Relaxed crystal structures

RuWO4N (Cmmm), relaxed in r2SCAN+rVV10:
{"group": "Cmmm", "cell": {"a": 8.892, "b": 11.279, "c": 3.725}, "sites": [["Ru", "4g", 0.1755, 0, 0], ["W", "4i", 0, 0.2861, 0], ["O", "4i", 0, 0.1155, 0], ["O", "4j", 0, 0.271, 0.5], ["O", "8p", 0.1673, 0.3705, 0], ["N", "4h", 0.176, 0, 0.5]]}

RuWO4N (C2/m), relaxed in r2SCAN+rVV10:
{"group": "C2/m", "cell": {"a": 16.827, "b": 6.254, "c": 3.17, "beta": 91.85}, "sites": [["Ru", "4i", 0.1455, 0, 0.4733], ["W", "4i", 0.354, 0, 0.1599], ["O", "4i", 0.2663, 0, 0.4755], ["O", "4i", 0.4204, 0, 0.6146], ["O", "8j", 0.1488, 0.2086, 0.9819], ["N", "4i", 0.0334, 0, 0.4843]]}

RuWO4N (C2/c), relaxed in r2SCAN+rVV10:
{"group": "C2/c", "cell": {"a": 4.5, "b": 27.481, "c": 4.952, "beta": 88.51}, "sites": [["Ru", "4e", 0.5, 0.0303, 0.25], ["Ru", "4e", 0.5, 0.1833, 0.75], ["W", "4e", 0, 0.07, 0.75], ["W", "4e", 0, 0.1415, 0.25], ["O", "8f", 0.254, 0.0264, 0.9069], ["O", "8f", 0.2223, 0.0826, 0.421], ["O", "8f", 0.2395, 0.1273, 0.926], ["O", "8f", 0.2376, 0.1814, 0.4266], ["N", "8f", 0.2877, 0.2343, 0.9356]]}

RuWO4 (Cmm2), relaxed in r2SCAN+rVV10:
{"group": "Cmm2", "cell": {"a": 6.77, "b": 6.771, "c": 5.673}, "sites": [["Ru", "2a", 0, 0, 0], ["Ru", "2b", 0, 0.5, 0.2603], ["W", "2a", 0, 0, 0.46], ["W", "2b", 0, 0.5, 0.7347], ["O", "4d", 0.2809, 0, 0.5091], ["O", "4d", 0.3078, 0, 0.9842], ["O", "4e", 0, 0.206, 0.7243], ["O", "4e", 0, 0.2131, 0.2549]]}

RuWO4N (P42/ncm), relaxed in r2SCAN+rVV10:
{"group": "P4_2/ncm", "origin": 2, "cell": {"a": 4.707, "c": 27.918}, "sites": [["Ru", "4e", 0.25, 0.25, 0.0656], ["W", "4e", 0.75, 0.75, 0.1144], ["W", "4e", 0.25, 0.25, 0.1777], ["Ru", "4e", 0.75, 0.75, 0.2263], ["N", "8i", 0.0529, 0.0529, 0.0156], ["O", "8i", 0.5482, 0.5482, 0.5726], ["O", "8i", 0.4504, 0.4504, 0.1223], ["O", "8i", 0.5468, 0.5468, 0.6701], ["O", "8i", 0.461, 0.461, 0.2216]]}

RuWO4N (C2/c), relaxed in r2SCAN+rVV10:
{"group": "C2/c", "cell": {"a": 23.488, "b": 4.679, "c": 5.676, "beta": 82.01}, "sites": [["W", "8f", 0.3084, 0.2375, 0.8166], ["Ru", "8f", 0.4061, 0.279, 0.5387], ["O", "8f", 0.331, 0.5059, 0.0485], ["O", "8f", 0.2686, 0.964, 0.6165], ["O", "8f", 0.4375, 0.508, 0.7725], ["O", "8f", 0.3715, 0.998, 0.3246], ["N", "8f", 0.4797, 0.0621, 0.5106]]}

RuWO4N (P-421m), relaxed in r2SCAN+rVV10:
{"group": "P-42_1m", "cell": {"a": 4.707, "c": 27.933}, "sites": [["W", "2c", 0, 0.5, 0.0321], ["Ru", "2c", 0, 0.5, 0.919], ["Ru", "2c", 0, 0.5, 0.2122], ["W", "2c", 0, 0.5, 0.739], ["W", "2c", 0, 0.5, 0.3242], ["Ru", "2c", 0, 0.5, 0.6272], ["Ru", "2c", 0, 0.5, 0.4204], ["W", "2c", 0, 0.5, 0.5309], ["O", "4e", 0.3007, 0.8007, 0.0246], ["O", "4e", 0.2979, 0.7979, 0.9264], ["N", "4e", 0.3026, 0.8026, 0.131], ["N", "4e", 0.197, 0.697, 0.1623], ["O", "4e", 0.2017, 0.7017, 0.7808], ["O", "4e", 0.2005, 0.7005, 0.2689], ["O", "4e", 0.2034, 0.7034, 0.6833], ["O", "4e", 0.2109, 0.7109, 0.3681], ["O", "4e", 0.2107, 0.7107, 0.5751], ["O", "4e", 0.2042, 0.7042, 0.4768]]}

RuWO4 (P-421m), relaxed in r2SCAN+rVV10:
{"group": "P-42_1m", "cell": {"a": 4.753, "c": 5.713}, "sites": [["Ru", "2c", 0, 0.5, 0.1151], ["W", "2c", 0, 0.5, 0.6495], ["O", "4e", 0.2886, 0.7886, 0.1367], ["O", "4e", 0.294, 0.794, 0.6119]]}

RuWO4N (Cc), relaxed in r2SCAN+rVV10:
{"group": "Cc", "cell": {"a": 12.495, "b": 4.805, "c": 5.397, "beta": 76.55}, "sites": [["Ru", "4a", 0.36, 0.28, 0.792], ["W", "4a", 0.1437, 0.2529, 0.2561], ["O", "4a", 0.5074, 0.1145, 0.7574], ["N", "4a", 0.3863, 0.5579, -0.01], ["O", "4a", 0.104, 0.9402, 1.0438], ["O", "4a", 0.288, 0.9199, 0.6558], ["O", "4a", 0.1976, 0.5747, 0.3873]]}

RuWO4 (P2/c), relaxed in r2SCAN+rVV10:
{"group": "P2/c", "cell": {"a": 4.462, "b": 5.802, "c": 4.982, "beta": 88.03}, "sites": [["Ru", "2f", 0.5, 0.6449, 0.25], ["W", "2e", 0, 0.1693, 0.25], ["O", "4g", 0.2542, 0.3747, 0.4094], ["O", "4g", 0.2279, 0.8971, 0.4227]]}

RuWO4N (P-1), relaxed in r2SCAN+rVV10:
{"group": "P-1", "cell": {"a": 4.574, "b": 13.818, "c": 4.949, "alpha": 89.72, "beta": 90.17, "gamma": 80.75}, "sites": [["W", "2i", 0.4568, 0.0693, 0.2501], ["Ru", "2i", 0.9208, 0.1537, 0.7514], ["W", "2i", 0.8558, 0.2796, 0.2528], ["Ru", "2i", 0.3144, 0.3665, 0.7516], ["O", "2i", 0.2545, 0.0463, 0.9263], ["O", "2i", 0.7, 0.0456, 0.5729], ["O", "2i", 0.1609, 0.1552, 0.4074], ["O", "2i", 0.6829, 0.1553, 0.0999], ["O", "2i", 0.1168, 0.2592, 0.9392], ["O", "2i", 0.6152, 0.2589, 0.5665], ["O", "2i", 0.0523, 0.3596, 0.4294], ["O", "2i", 0.5825, 0.3603, 0.0752], ["N", "2i", 0.0554, 0.4688, 0.9368], ["N", "2i", 0.4744, 0.4687, 0.5637]]}

RuWO4N (P-1), relaxed in r2SCAN+rVV10:
{"group": "P-1", "cell": {"a": 5.871, "b": 6.655, "c": 9.14, "alpha": 104.65, "beta": 71.2, "gamma": 89.91}, "sites": [["Ru", "2i", 0.8758, 0.8305, 0.2053], ["W", "2i", 0.4268, 0.8208, 0.181], ["W", "2i", 0.1084, 0.3369, 0.2239], ["Ru", "2i", 0.6567, 0.3251, 0.1963], ["O", "2i", 1.01, 0.2823, 0.036], ["O", "2i", 0.4722, 0.2825, 0.0378], ["O", "2i", 0.8163, 0.3651, 0.3715], ["O", "2i", 0.3104, 0.3597, 0.3381], ["O", "2i", 0.1639, 0.0181, 0.1844], ["O", "2i", 0.1495, 0.6352, 0.2138], ["O", "2i", 0.6393, 0.0311, 0.1776], ["O", "2i", 0.6195, 0.6218, 0.2126], ["N", "2i", 0.7749, 0.9474, 0.4247], ["N", "2i", 0.718, 0.0358, 0.5552]]}

RuWO4N (C2), relaxed in r2SCAN+rVV10:
{"group": "C2", "cell": {"a": 4.662, "b": 27.795, "c": 4.732, "beta": 90.05}, "sites": [["Ru", "2a", 0, 0, 0], ["Ru", "2a", 0, 0.2123, 0], ["Ru", "2b", 0, 0.3682, 0.5], ["Ru", "2b", 0, 0.6598, 0.5], ["W", "2a", 0, 0.1126, 0], ["W", "2a", 0, 0.8193, 0], ["W", "2b", 0, 0.2571, 0.5], ["W", "2b", 0, 0.5493, 0.5], ["O", "4c", 0.2061, 0.5067, 0.3044], ["O", "4c", 0.2085, 0.8616, 0.8058], ["O", "4c", 0.2105, 0.0571, 0.1915], ["O", "4c", 0.2205, 0.3114, 0.6882], ["O", "4c", 0.2247, 0.604, 0.3089], ["O", "4c", 0.2335, 0.1568, 0.1844], ["O", "4c", 0.2378, 0.7644, 0.8258], ["O", "4c", 0.2465, 0.7109, 0.3489], ["N", "4c", 0.199, 0.9498, 0.1955], ["N", "4c", 0.2016, 0.4184, 0.6932]]}

RuWO4N (Pccn), relaxed in r2SCAN+rVV10:
{"group": "Pccn", "cell": {"a": 4.668, "b": 4.696, "c": 27.709}, "sites": [["Ru", "4c", 0.25, 0.25, 0.0662], ["W", "4c", 0.75, 0.75, 0.1155], ["W", "4c", 0.25, 0.25, 0.1782], ["Ru", "4d", 0.25, 0.75, 0.2219], ["O", "8e", 0.5013, 0.3996, 0.2252], ["O", "8e", 0.5176, 0.9256, 0.1702], ["O", "8e", 0.4678, 0.4379, 0.1235], ["O", "8e", 0.5434, 0.9458, 0.0727], ["N", "8e", 0.4502, 0.4445, 0.0158]]}

RuWO4 (P21212), relaxed in r2SCAN+rVV10:
{"group": "P2_12_12", "cell": {"a": 4.7, "b": 4.676, "c": 5.676}, "sites": [["W", "2a", 0, 0, 0.6469], ["Ru", "2b", 0, 0.5, 0.8624], ["O", "4c", 0.2513, 0.1492, 0.8803], ["O", "4c", 0.2615, 0.675, 0.6056]]}
